Relaxed structures: amorphous SiO2/HfO2 with an oxide layer of 50% Tb and 50% Tl

Each slab has the added oxide between SiO2 below and HfO2 above. Learned potentials melted, quenched and relaxed it. DFT then relaxed only its middle, for up to 12 steps.

A slab (Hf24O104Si24Tb4Tl4), relaxed in r2SCAN:
160
Lattice="10.5 0 0 0 10.5 0 0 0 29" pbc="T T F"
O 8.751 1.072 5.1
O 0.899 1.515 5.217
O 9.747 3.645 5.307
O 7.981 8.925 5.377
O 6.188 0.344 5.577
O 3.649 1.097 5.632
O 9.071 6.394 5.584
Si 9.928 2.061 5.688
Si 7.746 10.481 5.817
O 7.373 4.471 5.956
Si 8.949 4.845 6.089
Si 2.13 1.106 6.215
Si 8.864 7.868 6.259
O 10.311 8.581 6.338
Si 5.07 1.144 6.43
O 5.533 2.681 6.596
O 1.906 10.106 6.792
Si 6.373 3.944 7.107
O 9.815 1.931 7.316
O 2.064 2.247 7.348
O 8.029 0.079 7.423
O 5.334 5.141 7.448
Si 0.784 9.171 7.475
O 9.45 4.824 7.646
O 8.181 7.773 7.744
O 4.922 0.519 7.93
O 1.421 7.861 8.161
Si 9.256 0.728 8.255
O 7.304 3.575 8.4
O 10.433 10.126 8.487
O 3.167 4.187 8.597
Si 4.35 5.271 8.716
Si 2.384 2.801 8.812
O 3.718 6.763 8.796
Si 8.437 4.645 8.917
Si 7.557 7.61 9.247
Si 2.487 7.609 9.33
O 7.67 5.968 9.405
Si 4.749 1.072 9.451
O 5.969 8.042 9.457
O 3.234 1.66 9.61
O 1.036 3.058 9.609
O 8.825 1.167 9.747
O 3.283 8.952 9.745
O 5.658 2.252 10.097
O 5.205 5.077 10.066
O 9.29 4.19 10.212
O 8.435 8.278 10.377
Si 4.842 8.808 10.369
O 5.219 10.372 10.385
O 1.748 6.888 10.583
Si 0.149 3.57 10.83
Si 8.907 1.376 11.348
O 10.23 2.273 11.716
Si 6.05 2.366 11.667
O 0.944 4.654 11.719
Si 5.121 5.21 11.677
O 7.663 2.311 11.796
Si 1.996 5.893 11.843
O 3.5 5.343 11.93
O 4.554 8.379 11.876
Tl 8.693 6.765 12.002
O 8.95 0.026 12.239
O 5.523 3.752 12.29
Tl 2.251 9.964 12.325
O 6.123 6.238 12.371
O 5.481 1.256 12.675
O 1.661 6.703 13.208
O 3.157 1.607 13.818
Tb 5.465 7.846 13.787
Si 8.565 10.139 13.784
Si 4.657 1.066 14.063
O 7.668 8.802 14.077
O 7.67 0.791 14.46
O 4.003 6.452 14.532
O 4.838 10.014 14.468
O 9.997 9.991 14.618
Tl 7.633 3.181 14.692
Si 2.425 6.392 14.677
Tl 9.791 7.04 15.025
O 1.934 4.924 15.159
O 5.198 1.917 15.419
Tb 3.066 3.126 15.381
O 1.782 7.553 15.635
Tb 6.507 10.182 15.972
O 5.59 8.133 16.189
Hf 0.123 0.378 16.307
O 1.642 1.712 16.327
O 9.159 1.593 16.462
O 10.444 9.062 17.616
O 3.646 3.512 17.698
Tb 1.856 7.448 17.785
O 6.84 0.91 17.901
O 7.442 8.886 17.889
O 7.167 3.447 17.997
O 0.011 6.306 18.016
O 7.331 6.282 18.009
O 3.863 6.448 17.978
Hf 5.656 7.467 17.977
O 3.721 1.002 18.086
O 0.19 3.488 18.075
O 0.241 1.009 18.327
Hf 5.372 2.356 18.296
Hf 8.94 2.399 18.327
Hf 1.934 2.321 18.371
Hf 8.956 7.595 18.418
O 5.276 9.063 19.233
O 2.084 9.11 19.268
Hf 0.222 4.947 19.542
Hf 7.169 4.91 19.548
Hf 3.692 5.08 19.496
Hf 7.182 10.199 19.493
Hf 0.284 10.038 19.599
Hf 3.71 10.27 19.619
O 2.038 3.826 19.734
O 5.345 3.795 19.703
O 8.931 3.868 19.813
O 8.748 1.085 19.912
O 1.941 6.309 19.95
O 9.024 9.021 19.867
O 5.468 1.08 20.024
O 5.51 6.305 19.992
O 8.925 6.361 20.045
O 1.986 1.064 20.063
O 0.199 5.178 21.671
O 3.691 5.17 21.668
O 7.192 5.172 21.666
O 0.192 10.427 21.666
O 3.693 10.422 21.663
O 7.197 10.421 21.664
O 3.694 2.448 21.86
O 7.196 2.448 21.86
O 0.194 2.455 21.857
O 0.196 7.704 21.86
O 3.694 7.697 21.862
O 7.196 7.698 21.861
Hf 1.942 1.337 22.146
Hf 5.444 1.335 22.148
Hf 8.946 1.336 22.149
Hf 1.944 6.585 22.154
Hf 5.444 6.584 22.151
Hf 8.946 6.587 22.15
Hf 7.195 3.919 23.249
Hf 0.195 9.173 23.25
Hf 3.695 9.171 23.248
Hf 7.196 9.171 23.249
Hf 0.195 3.921 23.252
Hf 3.693 3.92 23.251
O 1.945 5.214 23.631
O 5.443 5.213 23.624
O 8.942 5.213 23.621
O 1.943 10.466 23.619
O 5.444 10.463 23.62
O 8.943 10.464 23.624
O 1.942 2.771 23.675
O 5.445 2.771 23.674
O 8.946 2.772 23.677
O 1.945 8.025 23.678
O 5.445 8.023 23.674
O 8.946 8.022 23.677

A slab (Hf24O104Si24Tb4Tl4), relaxed in r2SCAN:
160
Lattice="10.5 0 0 0 10.5 0 0 0 30" pbc="T T F"
O 8.5 3.417 5.33
O 6.526 1.433 5.849
Si 7.221 2.867 6.25
O 3.839 0.305 6.418
O 5.876 3.805 6.463
Si 9.366 3.855 6.72
Si 5.399 0.698 6.815
O 0.466 3.497 6.94
O 9.153 5.465 6.872
O 6.089 9.77 7.083
O 1.533 9.385 7.27
Si 2.679 0.043 7.566
O 8.234 2.994 7.602
O 3.312 3.668 7.563
O 7.688 7.738 7.66
O 1.906 1.447 7.798
Si 4.943 3.433 7.774
Si 1.785 3.06 7.865
O 5.182 1.82 8.005
Si 8.811 6.591 7.993
O 10.291 7.312 8.185
Si 6.584 8.789 8.25
Si 1.046 8.331 8.448
O 2.461 7.602 8.892
O 5.242 8.067 8.873
O 3.459 9.999 8.912
O 5.672 4.279 8.953
O 8.081 5.749 9.191
O 7.314 9.8 9.299
O 1.367 3.552 9.361
Si 3.756 8.474 9.444
O 0.505 9.265 9.662
Si 6.86 4.892 9.864
O 3.278 2.808 10.805
Si 2.038 3.842 10.809
O 7.556 3.754 10.807
Si 7.821 9.766 10.834
O 6.048 5.832 10.913
O 3.906 8.334 11.025
O 8.83 8.469 10.955
Si 10.465 8.597 11.048
O 2.441 5.409 11.067
O 8.638 0.577 11.306
O 0.635 7.153 11.315
O 4.849 0.875 11.539
O 2.218 0.451 11.634
Si 3.395 1.564 11.844
O 0.996 3.521 12
O 6.661 9.589 11.964
Si 1.785 6.399 12.177
Si 8.016 3.946 12.347
Si 5.576 5.527 12.442
O 0.274 9.413 12.373
O 9.352 4.832 12.475
Si 4.179 8.066 12.585
Si 5.54 0.036 12.736
Si 9.029 1.084 12.814
Si 1.208 0.163 12.882
O 0.095 1.352 12.94
O 4.352 4.654 12.864
O 8.219 2.496 13.041
O 5.403 7.071 12.989
O 2.797 7.349 13.055
Si 0.219 4.284 13.212
O 6.87 4.775 13.176
O 3.292 2.006 13.355
O 4.505 9.431 13.356
O 1.123 5.643 13.469
Tl 8.25 7.668 13.602
O 6.027 0.997 13.92
O 8.577 0.127 14.045
O 1.81 10.253 14.271
Tb 4.773 3.072 14.403
O 10.354 3.653 14.602
Hf 7.482 1.071 15.471
O 3.448 4.198 15.659
Tb 2.505 6.244 15.831
O 6.647 2.954 15.874
O 4.289 1.703 16.308
Tl 5.892 7.748 16.28
Tb 1.975 10.175 16.34
O 1.348 8.081 16.387
Tb 10.079 3.303 16.704
Tl 9.662 7.687 16.658
O 6.713 10.379 16.742
O 1.29 1.914 16.763
O 8.83 1.42 16.943
O 3.95 9.499 16.931
Hf 2.911 2.946 17.119
O 1.235 4.926 17.062
O 4.17 6.451 17.21
Si 6.698 3.404 17.445
O 8.001 4.354 17.534
Hf 4.88 0.404 17.829
O 6.57 1.998 18.368
O 5.583 4.13 18.385
O 9.446 9.421 18.465
Hf 8.022 0.306 18.69
O 3.38 1.526 18.651
O 6.686 6.65 18.769
O 10.029 4.042 18.914
O 2.939 4.076 18.888
Hf 1.246 5.37 19.078
Hf 4.496 5.886 19.111
O 10.186 6.735 19.093
O 6.226 9.797 19.128
Hf 8.412 5.616 19.246
O 2.611 6.697 19.398
Tl 3.079 9.067 19.914
O 8.448 1.742 20.04
O 1.222 1.789 20.343
Hf 6.623 8.128 20.297
Hf 9.856 8.519 20.285
Hf 3.018 2.656 20.395
Hf 6.219 3.014 20.35
Hf 10.089 2.798 20.483
O 4.889 7.29 20.497
O 4.824 1.74 20.733
O 7.992 4.327 20.713
O 8.302 7.074 20.689
O 8.206 9.668 20.75
O 4.742 4.386 20.77
O 0.961 9.46 20.821
O 1.146 4.392 20.864
O 2.906 3.223 22.462
O 6.403 3.226 22.465
O 9.909 3.23 22.461
O 2.908 8.474 22.454
O 6.408 8.478 22.458
O 9.907 8.48 22.462
O 9.909 0.506 22.648
O 2.907 5.748 22.65
O 2.909 0.501 22.656
O 6.41 0.505 22.651
O 6.409 5.753 22.652
O 9.906 5.757 22.659
Hf 1.155 4.638 22.945
Hf 4.657 4.633 22.944
Hf 8.158 4.64 22.946
Hf 1.158 9.888 22.94
Hf 4.659 9.887 22.94
Hf 8.159 9.889 22.941
Hf 2.908 1.971 24.047
Hf 6.409 1.971 24.046
Hf 9.909 1.973 24.043
Hf 2.909 7.222 24.037
Hf 6.409 7.224 24.041
Hf 9.909 7.227 24.047
O 1.154 3.265 24.419
O 4.654 3.266 24.423
O 8.16 3.265 24.416
O 1.16 8.517 24.413
O 4.657 8.516 24.412
O 8.157 8.518 24.414
O 1.157 0.823 24.469
O 4.661 0.825 24.468
O 8.159 0.823 24.468
O 1.16 6.076 24.47
O 4.658 6.075 24.464
O 8.156 6.077 24.475

A slab (Hf24O104Si24Tb4Tl4), relaxed in r2SCAN:
160
Lattice="10.5 0 0 0 10.5 0 0 0 29" pbc="T T F"
O 1.021 2.878 5.336
O 8.848 3.365 5.316
O 9.662 0.844 5.466
O 3.728 3.622 5.501
O 1.872 5.429 5.522
O 8.555 5.945 5.545
O 8.934 8.699 5.463
O 5.6 1.878 5.804
O 6.349 4.383 5.797
Si 10.038 2.383 5.855
Si 2.183 3.877 5.931
Si 7.954 4.515 6.062
O 3.03 7.819 6.15
Si 5.149 3.364 6.249
Si 8.817 10.15 6.198
Si 9.135 7.288 6.264
O 4.617 9.996 6.318
O 7.244 10.468 6.314
O 0.26 7.228 6.442
Si 1.817 6.752 6.478
Si 5.798 0.552 6.694
Si 4.233 8.568 6.984
O 5.679 7.827 7.18
O 10.024 2.492 7.483
O 2.139 3.711 7.552
O 8.223 7.359 7.623
O 8.171 4.303 7.677
O 9.385 9.998 7.699
O 4.959 3.397 7.877
O 2.187 6.271 7.989
O 5.723 0.973 8.276
Si 6.803 7.678 8.349
Si 9.48 3.697 8.425
O 0.044 4.913 8.528
O 3.749 8.803 8.499
O 1.15 9.013 8.496
Si 1.66 4.864 8.584
Si 10.202 9.527 8.98
Si 5.42 2.354 9.091
O 6.373 6.437 9.308
O 6.937 8.993 9.276
Si 2.463 8.929 9.5
O 0.02 0.484 9.609
O 6.718 2.99 9.873
O 9.355 3.058 9.887
O 2.419 4.767 9.971
O 9.397 8.613 10.051
O 4.446 2.014 10.378
O 1.78 2.443 10.384
O 2.526 7.66 10.503
O 2.295 10.271 10.507
Si 1.165 0.982 10.601
Si 7.87 8.97 10.628
Si 6.318 6.427 10.923
Si 2.009 3.941 11.293
Si 9.855 2.818 11.405
Si 7.017 3.47 11.396
O 4.78 6.483 11.438
O 7.29 7.639 11.447
O 7.058 5.091 11.489
O 7.843 10.277 11.491
O 0.406 4.023 11.748
Si 3.207 6.905 11.793
O 0.091 1.412 11.872
Si 4.38 2.29 12.016
O 8.402 2.95 12.146
O 2.3 5.593 12.248
O 3.158 3.353 12.296
O 5.834 2.962 12.353
Tl 10.118 6.416 12.532
Tl 5.192 9.398 12.919
O 3.226 7.89 13.041
O 4.162 1.188 13.157
Tl 8.467 0.472 13.555
O 0.124 4.777 14.311
Tl 1.645 8.846 14.495
Tb 2.384 4.852 14.551
O 4.648 3.987 14.767
Hf 6.088 5.145 15.328
O 4.412 9.751 15.35
Tb 4.218 1.802 15.402
O 8.002 6.207 15.396
O 5.136 6.996 15.403
O 7.591 3.635 15.602
O 1.984 6.705 15.619
O 2.36 2.962 15.702
Hf 9.305 4.76 15.719
Si 4.743 8.393 16.143
O 5.882 1.709 17.194
O 0.539 4.775 17.16
O 5.975 8.615 17.217
O 5.924 4.947 17.277
O 3.565 8.257 17.338
O 0.784 1.428 17.546
O 3.323 1.354 17.514
O 8.582 1.694 17.512
O 8.735 8.604 17.505
O 3.176 4.981 17.597
Hf 2.001 6.715 17.6
O 1.007 8.606 17.568
Hf 1.953 3.191 17.7
O 8.548 4.901 17.677
Tb 7.409 6.868 17.68
Tb 7.348 10.358 17.682
Hf 7.245 3.214 17.78
Hf 1.902 10.319 18.026
Hf 4.68 1.537 19.036
Hf 4.594 5.035 19.05
Hf 9.868 1.537 19.087
Hf 9.94 4.961 19.122
O 0.55 6.653 19.051
Hf 4.705 8.476 19.143
Hf 9.955 8.496 19.062
O 5.785 3.294 19.239
O 5.761 6.76 19.186
O 5.741 10.288 19.206
O 0.554 3.271 19.279
O 3.256 3.186 19.446
O 8.48 3.224 19.541
O 3.248 6.816 19.487
O 8.602 6.794 19.544
O 3.248 10.153 19.517
O 0.545 10.286 19.451
O 8.552 10.31 19.52
O 4.414 1.509 21.196
O 9.661 1.506 21.177
O 4.412 5.008 21.195
O 9.661 5.001 21.18
O 4.414 8.503 21.195
O 9.662 8.507 21.178
O 1.885 1.505 21.383
O 7.132 1.502 21.38
O 1.887 5.002 21.386
O 7.132 5.004 21.373
O 1.888 8.507 21.385
O 7.133 8.502 21.37
Hf 3.003 3.253 21.681
Hf 8.25 3.254 21.658
Hf 3.004 6.755 21.679
Hf 8.252 6.753 21.658
Hf 3.002 10.256 21.678
Hf 8.25 10.253 21.657
Hf 0.409 1.503 22.766
Hf 5.668 1.501 22.777
Hf 0.413 5 22.768
Hf 5.669 5.003 22.775
Hf 0.413 8.504 22.766
Hf 5.67 8.501 22.773
O 9.619 3.253 23.133
O 9.62 6.754 23.133
O 4.373 10.256 23.15
O 9.617 10.259 23.132
O 1.561 3.251 23.203
O 4.374 3.257 23.155
O 6.817 3.254 23.191
O 1.559 6.753 23.195
O 4.373 6.755 23.154
O 6.817 6.753 23.189
O 6.816 10.247 23.191
O 1.558 10.254 23.199

A slab (Hf24O104Si24Tb4Tl4), relaxed in r2SCAN:
160
Lattice="10.5 0 0 0 10.5 0 0 0 29" pbc="T T F"
O 0.058 4.29 5.027
O 0.013 8.662 5.019
O 9.067 2.102 5.135
O 8.322 10.027 5.097
O 1.52 6.485 5.269
O 8.272 7.332 5.292
O 6.614 1.457 5.416
O 2.605 4.09 5.392
O 2.578 8.879 5.358
O 8.034 4.657 5.489
Si 9.26 3.594 5.696
Si 1.286 8.006 5.747
Si 9.034 8.709 5.668
Si 8.101 0.973 5.771
Si 1.323 4.971 5.766
O 4.821 10.1 5.782
O 4.25 2.17 5.876
O 4.728 7.453 5.913
O 4.949 4.838 6.214
Si 3.943 8.838 6.209
Si 5.319 1.043 6.272
Si 3.852 3.66 6.304
Si 8.076 6.075 6.296
Si 5.199 6.271 6.919
O 6.773 6.34 7.18
O 9.481 3.463 7.313
O 9.126 8.83 7.293
O 8.233 0.871 7.394
O 1.112 4.947 7.394
O 9.29 6.03 7.377
O 1.049 8.034 7.359
O 3.565 8.89 7.788
O 5.707 0.946 7.862
O 3.523 3.583 7.864
Si 10.117 4.784 8.017
Si 10.39 8.672 8.295
O 4.507 6.543 8.366
Si 7.152 0.854 8.613
O 1.491 1.993 8.641
O 0.332 10.133 8.822
Si 3.97 7.933 9.047
Si 2.714 2.989 9.123
O 7.088 10.006 9.509
O 7.529 2.063 9.631
O 9.992 4.74 9.59
O 9.982 7.787 9.565
Si 0.831 0.9 9.66
O 2.694 7.85 9.999
O 5.347 8.075 9.958
O 3.774 2.252 10.103
O 2.165 4.181 10.061
O 4.535 10.373 10.241
O 10.078 1.63 10.383
Si 5.862 9.517 10.475
O 1.966 0.49 10.744
Tl 5.441 5.194 10.715
Si 8.602 2.059 10.87
Si 3.538 0.908 11.023
Si 9.624 4.833 11.165
Si 9.827 7.712 11.177
O 8.616 3.588 11.454
O 9.009 6.308 11.46
Si 2.418 7.544 11.607
Si 2.087 4.535 11.655
O 2.864 5.969 11.722
O 9.007 8.973 11.744
O 0.803 7.662 11.817
O 8.119 1.002 11.978
O 0.484 4.682 12.014
O 6.426 9.477 11.998
O 3.987 0.953 12.525
Si 7.947 9.959 12.496
O 3.265 8.459 12.558
O 2.598 3.538 12.763
Tl 5.114 3.13 13.606
Tb 4.262 9.774 14.001
O 8.024 9.911 14.065
Tb 1.274 4.082 14.623
O 2.206 5.982 14.656
O 9.815 4.922 14.907
O 5.371 0.908 15.097
O 2.775 0.205 15.22
Tl 0.801 9.25 15.238
Tl 8.108 7.37 15.492
O 4.939 4.961 15.65
O 8.127 2.611 15.741
Tb 7.428 0.62 15.8
O 4.5 8.133 15.753
Hf 3.576 6.355 15.94
O 3.031 3.151 16.006
Hf 3.855 1.31 16.442
Hf 9.058 4.13 16.517
O 0.432 3.25 16.778
O 6.934 9.316 16.988
O 7.377 5.21 17.283
O 9.454 8.546 17.357
O 5.662 2.362 17.465
Hf 5.57 4.434 17.481
O 2.212 5.813 17.532
O 1.699 8.662 17.501
Hf 5.299 8.476 17.703
O 4.21 10.228 17.653
Hf 2.203 3.617 17.84
O 4.801 6.395 17.777
O 9.786 5.676 17.893
O 8.506 0.656 18.043
O 2.379 1.514 18.073
Hf 0.301 7.33 18.223
Tb 10.366 1.827 18.586
O 8.648 3.253 18.581
O 3.896 4.236 18.771
O 6.963 7.497 18.765
Hf 2.543 9.901 18.817
Hf 7.118 1.899 18.857
Hf 8.122 9.144 18.885
O 3.789 8.186 19.142
Hf 8.183 5.79 19.228
Hf 3.367 6.253 19.289
O 6.344 10.484 19.361
O 1.13 3.646 19.509
O 0.621 10.451 19.47
O 6.429 4.244 19.64
O 9.465 7.581 19.711
O 1.541 6.851 19.928
O 7.411 1.714 20.793
O 10.061 1.977 20.881
O 9.691 5.211 20.945
O 2.672 9.938 20.87
O 7.53 6.355 21.083
O 7.703 9.185 21.138
O 4.114 5.569 21.199
O 5.018 8.943 21.28
Hf 0.621 3.738 21.445
Hf 6.047 0.289 21.547
Hf 0.907 0.392 21.48
Hf 5.605 4.05 21.465
O 4.911 2.128 21.62
Hf 0.513 6.999 21.702
O 0.055 8.968 21.816
O 1.934 2.288 21.971
Hf 6.185 7.472 22.227
Hf 8.605 1.974 22.39
O 7.238 3.469 22.512
O 1.549 5.194 22.451
Hf 8.394 5.281 22.607
Hf 3.393 9.108 22.683
Hf 8.778 9.252 22.849
O 6.115 5.544 22.914
O 2.097 7.522 22.909
O 9.926 0.524 23.001
O 9.701 3.662 23.033
Hf 3.403 5.782 23.014
O 7.427 0.43 23.056
Hf 3.52 1.879 23.053
O 9.477 6.941 23.093
O 2.198 0.171 23.213
O 4.711 0.189 23.173
O 4.482 7.494 23.447
O 3.851 3.829 23.528
O 7.244 8.23 23.62

A slab (Hf24O104Si24Tb4Tl4), relaxed in r2SCAN:
160
Lattice="10.5 0 0 0 10.5 0 0 0 29" pbc="T T F"
O 4.976 3.59 5.188
O 7.311 4.863 5.24
O 5.118 6.359 5.248
O 6.064 8.851 5.3
O 5.819 0.955 5.389
O 8.28 0.032 5.521
O 8.697 2.614 5.494
O 0.345 1.408 5.567
O 3.318 1.573 5.666
Si 5.746 4.946 5.704
Si 4.845 2.131 5.94
O 3.46 8.271 5.903
Si 6.719 10.214 5.925
O 9.864 5.05 5.997
Si 5.002 7.804 5.978
Si 9.296 1.217 6.07
Si 8.514 4.124 6.052
Si 1.825 1.175 6.244
O 1.703 10.051 6.25
O 1.164 7.209 6.455
Si 2.095 8.552 6.73
Si 0.31 5.913 7.029
O 5.679 4.941 7.337
O 1.847 2.175 7.532
O 5.481 2.404 7.45
O 7.958 3.794 7.548
O 5.318 7.782 7.578
O 6.62 9.999 7.562
O 9.252 0.925 7.7
O 1.253 4.799 7.762
Si 6.4 3.652 8.021
O 9.771 6.56 8.055
O 2.117 8.838 8.329
Si 1.799 3.466 8.511
Si 5.643 9.071 8.511
O 8.858 8.914 8.729
O 4.357 10.012 8.829
Si 8.933 0.032 9.041
O 3.332 3.802 9.029
Si 9.411 7.473 9.274
Si 2.906 9.582 9.54
O 6.086 3.858 9.571
O 0.799 3.199 9.698
O 6.226 8.595 9.935
O 7.769 0.7 10.033
O 8.136 6.749 9.984
Si 4.547 3.664 10.082
O 2.492 0.534 10.213
O 10.139 10.408 10.199
O 0.186 7.543 10.255
O 4.66 2.124 10.59
O 2.648 8.52 10.755
Si 7.184 7.702 10.883
O 4.353 4.841 11.229
Si 3.411 1.391 11.293
O 8.791 2.842 11.265
Tb 0.398 2.19 11.444
Si 1.313 7.824 11.432
Si 8.001 1.494 11.498
O 8.291 8.691 11.612
Si 9.616 9.652 11.635
O 6.274 6.764 11.835
O 2.532 2.586 11.896
Si 5.499 5.41 12.318
O 1.664 6.524 12.266
O 0.447 8.998 12.275
O 9.127 0.53 12.357
O 6.53 4.154 12.432
Tl 9.236 5.194 12.449
O 3.86 0.404 12.483
O 6.8 1.611 12.584
O 0.497 3.668 13.116
Tb 2.513 4.638 13.08
Si 6.239 2.889 13.438
O 4.716 5.48 13.69
O 4.625 2.596 13.75
Si 3.973 1.054 13.99
O 5.08 0.211 14.786
O 2.579 1.117 14.757
Tl 0.033 1.978 14.758
O 6.779 3.306 14.897
O 2.708 4.934 15.294
O 6.912 8.417 15.45
O 4.032 7.532 15.547
Tb 5.046 4.533 15.893
Hf 5.101 9.072 15.93
Tl 9.219 4.557 16.005
O 1.282 8.064 16.163
Hf 2.573 6.534 16.377
Tl 6.994 1.298 16.61
Tb 1.948 0.57 16.866
O 1.129 2.641 16.858
O 6.548 5.841 17.024
Hf 7.556 7.752 17.157
O 3.788 10.023 17.311
O 4.865 3.023 17.539
O 9.351 6.596 17.535
O 8.88 9.136 17.674
O 4.026 5.923 17.821
O 5.838 8.743 17.837
O 9.272 2.974 17.898
Hf 0.474 8.069 17.939
O 1.383 6.162 18.127
O 0.545 10.054 18.277
O 2.368 1.552 18.85
Hf 0.836 2.9 18.754
Hf 5.936 5.879 18.961
O 2.501 8.181 19.041
Hf 4.229 9.378 19.148
O 7.722 0.854 19.256
Hf 3.985 2.642 19.274
O 7.427 7.182 19.265
O 2.367 4.096 19.398
Hf 9.257 10.077 19.377
O 7.493 4.579 19.453
Hf 9.059 6.031 19.468
Hf 2.928 6.114 19.498
Hf 8.363 2.704 19.572
O 4.801 0.802 19.87
O 10.177 1.356 19.901
O 4.827 7.513 19.916
O 10.06 7.883 19.905
O 10.111 4.296 19.952
O 4.82 4.511 19.98
O 3.66 2.648 21.573
O 8.911 2.643 21.572
O 3.662 6.14 21.568
O 8.909 6.145 21.568
O 3.659 9.657 21.565
O 8.908 9.656 21.564
O 0.935 2.646 21.771
O 6.185 2.642 21.762
O 0.932 6.143 21.765
O 6.183 6.138 21.768
O 0.933 9.647 21.761
O 6.182 9.642 21.765
Hf 5.066 0.893 22.054
Hf 10.316 0.896 22.056
Hf 5.067 4.389 22.059
Hf 10.319 4.392 22.059
Hf 5.072 7.891 22.055
Hf 10.32 7.896 22.052
Hf 2.404 9.647 23.149
Hf 2.403 2.644 23.159
Hf 7.65 2.64 23.154
Hf 2.405 6.143 23.15
Hf 7.655 6.139 23.153
Hf 7.655 9.644 23.15
O 3.693 0.896 23.527
O 8.942 0.892 23.529
O 3.695 4.394 23.531
O 8.942 4.394 23.528
O 3.696 7.896 23.52
O 8.947 7.897 23.521
O 1.251 0.893 23.583
O 6.499 0.893 23.579
O 1.254 4.397 23.585
O 6.502 4.388 23.584
O 1.258 7.895 23.573
O 6.508 7.89 23.58

A slab (Hf24O104Si24Tb4Tl4), relaxed in r2SCAN:
160
Lattice="10.5 0 0 0 10.5 0 0 0 30" pbc="T T F"
O 4.485 0.013 5.171
O 4.401 7.62 5.234
O 4.502 2.638 5.718
O 2.312 8.982 5.811
Si 3.951 9.093 5.77
O 3.802 5.15 5.913
Si 5.057 1.201 6.168
O 6.688 1.162 6.333
O 2.048 3.235 6.545
Si 4.222 6.594 6.514
Si 3.596 3.694 6.562
O 0.42 6.954 6.948
Si 1.615 8.083 7.021
O 8.996 0.065 7.22
O 10.227 4.294 7.171
O 4.698 9.013 7.234
O 5.656 6.439 7.257
O 8.428 6.353 7.447
O 2.917 7.122 7.429
Si 7.608 0.792 7.649
Si 0.862 3.185 7.646
O 4.47 0.941 7.685
Si 9.959 5.845 7.687
O 0.477 1.61 7.829
O 0.916 9.347 7.821
Si 10.395 0.1 8.082
O 4.059 3.789 8.109
Si 6.963 6.134 8.149
O 6.933 4.547 8.44
Si 5.059 10.08 8.382
O 8.03 2.126 8.521
O 6.671 10.283 8.548
O 1.39 3.783 9.072
O 10.058 5.854 9.255
Si 7.303 3.304 9.376
O 6.759 6.972 9.53
Si 4.289 3.085 9.553
O 9.831 10.323 9.556
O 5.844 2.82 9.933
O 4.467 9.846 9.855
O 3.507 1.759 10.084
O 3.614 4.228 10.504
O 0.409 8.049 10.46
O 8.234 3.847 10.606
Si 1.955 4.247 10.576
Si 0.167 6.487 10.566
O 2.036 10.178 10.611
Si 3.512 0.298 10.776
O 1.61 5.828 10.76
Si 9.638 0.504 10.993
O 10.447 1.855 11.031
Si 6.318 7.162 11.096
O 4.674 7.1 11.287
Si 1.168 9.092 11.426
O 8.171 0.651 11.567
O 9.52 6.085 11.644
Si 8.3 5.021 11.718
O 6.856 5.733 11.815
O 7.005 8.37 11.818
O 1.583 3.646 12.016
O 10.434 9.924 12.113
O 2.228 8.211 12.307
O 3.917 0.307 12.355
Si 3.678 7.432 12.541
Tl 4.747 4.153 12.776
Tb 0.024 2.542 13.001
O 8.699 4.271 13.136
Tb 7.795 9.824 13.213
O 3.315 6.08 13.346
O 4.498 8.458 13.487
Si 4.397 10.05 13.763
O 5.883 0.063 14.127
O 8.95 1.082 14.459
O 9.999 6.203 14.623
O 1.191 1.712 14.699
Si 9.036 4.863 14.664
O 8.57 8.508 14.823
Tl 6.78 2.332 14.944
Tb 1.839 6.229 14.96
O 3.366 10.267 15.02
O 9.902 3.643 15.23
O 0.803 8.247 15.183
Tl 3.322 2.386 15.298
O 7.663 5.325 15.349
Si 9.776 7.71 15.421
Hf 10.149 1.574 15.908
O 3.142 7.538 16.027
Hf 2.147 9.327 16.429
Tl 6.336 8.967 16.655
O 0.3 10.33 16.881
O 1.599 5.254 17.012
O 9.668 7.325 16.99
Hf 7.301 5.345 17.304
O 6.677 3.365 17.481
O 8.822 1.63 17.562
O 5.315 5.522 17.629
O 3.619 3.075 17.821
O 9.033 4.467 17.78
O 2.824 0.249 17.915
O 0.83 2.356 17.897
Tb 3.276 6.43 17.945
O 2.233 8.356 18.272
Hf 0.419 4.4 18.422
O 7.587 6.932 18.632
O 8.4 9.563 18.659
Hf 10.113 0.459 18.759
Hf 5.157 3.747 18.837
O 4.816 7.807 18.822
O 5.412 10.307 18.807
Hf 9.445 7.778 18.919
Hf 2.571 1.889 19.022
Hf 8.091 2.882 18.996
Hf 3.647 9.321 19.391
O 6.864 4.711 19.672
O 0.115 6.144 19.653
O 0.155 9.278 19.829
O 6.366 2.167 19.895
Hf 5.991 6.639 19.917
Hf 6.961 10.423 19.925
O 9.703 3.51 19.964
O 1.707 3.793 20.009
O 4.172 5.4 19.952
O 8.694 1.129 20.117
O 0.962 1.169 20.25
O 4.098 2.886 20.502
O 3.424 0.506 20.558
O 6.667 8.597 20.769
O 9.169 7.753 21.04
O 3.346 8.265 21.145
Hf 0.239 2.66 21.449
Hf 3.044 4.46 21.457
Hf 10.405 6.192 21.783
Hf 10.299 9.571 21.849
Hf 5.651 2.586 21.852
O 6.291 6.368 21.897
O 6.461 0.578 21.97
O 1.917 5.948 22.114
Hf 2.82 0.857 22.349
O 10.01 4.282 22.396
Hf 7.683 7.9 22.431
O 9.969 1.114 22.492
O 2.068 2.785 22.522
O 4.702 4.409 22.624
O 7.49 2.989 22.687
O 1.535 9.912 22.653
O 0.448 7.823 22.901
Hf 2.539 7.981 22.905
O 8.625 9.579 23.048
O 8.746 6.322 23.137
O 4.536 1.6 23.173
Hf 8.258 1.238 23.608
Hf 5.344 6.122 23.647
O 3.656 9.713 23.605
Hf 5.576 10.165 23.587
Hf 8.382 4.365 23.822
O 6.142 8.193 23.757
O 3.59 6.854 24.149
O 6.728 5.123 24.621
O 8.981 2.709 24.726
O 6.816 0.546 24.777
